Relaxed structures: P4/nmm AgLaOS(001) on F-43m GaAs(100)

2 cells of AgLaOS(001) on 2 of GaAs(100), with [1-10] along [001]; the film is strained by −1.4% and −1.4% in the plane and +1.8% along its normal. The learned potential PET-MAD placed the film on the substrate, for up to three pairs of terminations. DFT then relaxed up to 6 Å on each side of the interface, with the rest of the substrate held and the rest of the film rigid, and the same atoms of each slab alone.

The interface (8 Ag, 16 As, 16 Ga, 8 La, 8 O and 8 S atoms), relaxed in r2SCAN+rVV10:
64
Lattice="3.9949 3.9949 0 -3.9949 3.9949 0 0 0 53.76" pbc="T T F"
Ga -3.994 3.994 7.136
As -0.006 2.286 7.231
As -0.003 5.702 7.23
Ga 1.994 1.995 8.738
Ga 1.993 5.991 8.737
As -2 3.992 10.186
As 1.999 3.991 10.184
Ga 0 0 11.593
Ga 0 3.995 11.593
As 0 1.998 13.005
As 0 5.992 13.005
Ga -1.998 1.998 14.418
Ga 1.998 1.998 14.418
As -1.998 3.995 15.83
As 1.997 3.995 15.83
Ga 0 0 17.243
Ga 0 3.995 17.243
As 0 1.998 18.655
As 0 5.992 18.655
Ga -1.998 1.998 20.067
Ga 1.998 1.998 20.067
As -1.998 3.995 21.48
As 1.997 3.995 21.48
Ga -0.005 4.005 22.894
Ga 0.004 7.972 22.886
As 0 1.987 24.276
As 0 5.995 24.323
Ga -1.967 1.993 25.715
Ga 1.97 2.081 25.707
As -2.131 4.021 27.096
As 2.059 4.007 27.204
Ga -0.05 4.323 28.27
Ag 0.019 7.836 28.9
Ag -1.573 2.268 29.034
S 0.05 5.535 30.224
S 0.15 1.72 30.648
La 2.101 3.727 32.041
La -1.886 3.724 32.084
O 0.104 3.727 33.325
O -1.886 5.719 33.316
O 2.085 5.71 33.325
O 0.1 7.696 33.31
La 0.101 1.719 34.578
La 0.101 5.714 34.578
S -1.896 3.716 36.136
S 2.099 3.716 36.136
Ag 0.103 3.719 37.905
Ag -1.895 5.713 37.903
Ag 2.099 5.713 37.903
Ag 0.103 7.714 37.905
S 0.101 1.72 39.673
S 0.101 5.715 39.673
La -1.897 3.717 41.233
La 2.098 3.717 41.233
O 0.101 3.718 42.49
O -1.897 5.715 42.51
O 2.099 5.715 42.51
O 0.101 7.713 42.49
La 0.1 1.719 43.733
La 0.1 5.714 43.733
S -1.886 3.718 45.381
S 2.109 3.718 45.381
Ag -1.939 5.716 46.637
Ag 2.055 5.716 46.637

The strained slab of P4/nmm AgLaOS(001) alone (8 Ag, 8 La, 8 O and 8 S atoms), relaxed in r2SCAN+rVV10:
32
Lattice="3.9949 3.9949 0 -3.9949 3.9949 0 0 0 30.24" pbc="T T F"
Ag 2.112 5.717 6.461
Ag 0.114 7.714 6.46
S 0.34 1.947 7.264
S -0.087 5.516 7.346
La -1.881 3.724 9.135
La 2.086 3.695 9.134
O 0.102 3.71 10.399
O -1.895 5.708 10.4
O 2.102 5.708 10.374
O 0.103 7.708 10.374
La 0.103 1.713 11.641
La 0.103 5.708 11.641
S -1.894 3.71 13.198
S 2.101 3.71 13.198
Ag 0.105 3.713 14.967
Ag -1.893 5.707 14.966
Ag 2.102 5.707 14.966
Ag 0.105 7.708 14.967
S 0.103 1.714 16.735
S 0.103 5.709 16.735
La -1.895 3.711 18.295
La 2.1 3.711 18.295
O 0.103 3.712 19.552
O -1.894 5.709 19.573
O 2.101 5.709 19.573
O 0.103 7.707 19.552
La 0.102 1.713 20.795
La 0.102 5.708 20.795
S -1.884 3.712 22.444
S 2.111 3.712 22.444
Ag -1.937 5.71 23.7
Ag 2.058 5.71 23.7

The interface (8 Ag, 16 As, 16 Ga, 8 La, 8 O and 8 S atoms), relaxed in r2SCAN+rVV10:
64
Lattice="3.9949 3.9949 0 -3.9949 3.9949 0 0 0 53.76" pbc="T T F"
As 0.002 5.972 6.553
Ga -1.498 5.989 8.338
Ga 1.494 5.989 8.345
As -1.999 3.994 9.665
As 1.998 3.991 9.666
Ga 0 0.022 11.098
Ga -0.001 3.974 11.097
As 0 1.998 12.513
As 0 5.992 12.513
Ga -1.998 1.998 13.925
Ga 1.998 1.998 13.925
As -1.998 3.995 15.338
As 1.997 3.995 15.338
Ga 0 0 16.75
Ga 0 3.995 16.75
As 0 1.998 18.162
As 0 5.992 18.162
Ga -1.998 1.998 19.575
Ga 1.998 1.998 19.575
As -1.998 3.995 20.987
As 1.997 3.995 20.987
Ga 0 0 22.4
Ga 0 3.995 22.4
As 0.003 1.997 23.793
As 0.002 5.992 23.814
Ga -1.975 1.996 25.221
Ga 1.982 1.996 25.225
As -1.989 3.99 26.63
As 2.006 3.996 26.63
Ga 0.012 4.058 28.092
Ga 0.013 7.92 28.092
As -0.02 1.994 29.482
Ag -1.361 5.988 29.476
Ag 1.286 5.988 29.527
S -2.07 4.014 31.028
S 1.925 3.966 31.027
La -0.071 1.991 32.659
La -0.075 5.986 32.705
O 1.926 1.991 33.938
O -0.073 3.991 33.948
O 3.922 3.985 33.947
O 1.923 5.986 33.93
La -2.07 3.988 35.195
La 1.925 3.988 35.195
S -0.072 1.99 36.752
S -0.072 5.985 36.752
Ag 1.927 1.993 38.522
Ag -0.072 3.986 38.52
Ag 3.923 3.987 38.52
Ag 1.927 5.987 38.522
S -2.07 3.989 40.289
S 1.925 3.989 40.289
La -0.073 1.991 41.849
La -0.073 5.986 41.849
O 1.925 1.992 43.106
O -0.073 3.989 43.127
O 3.922 3.989 43.127
O 1.925 5.987 43.106
La -2.071 3.988 44.349
La 1.924 3.988 44.349
S -0.062 1.992 45.998
S -0.062 5.987 45.998
Ag -0.116 3.99 47.254
Ag 3.879 3.99 47.254
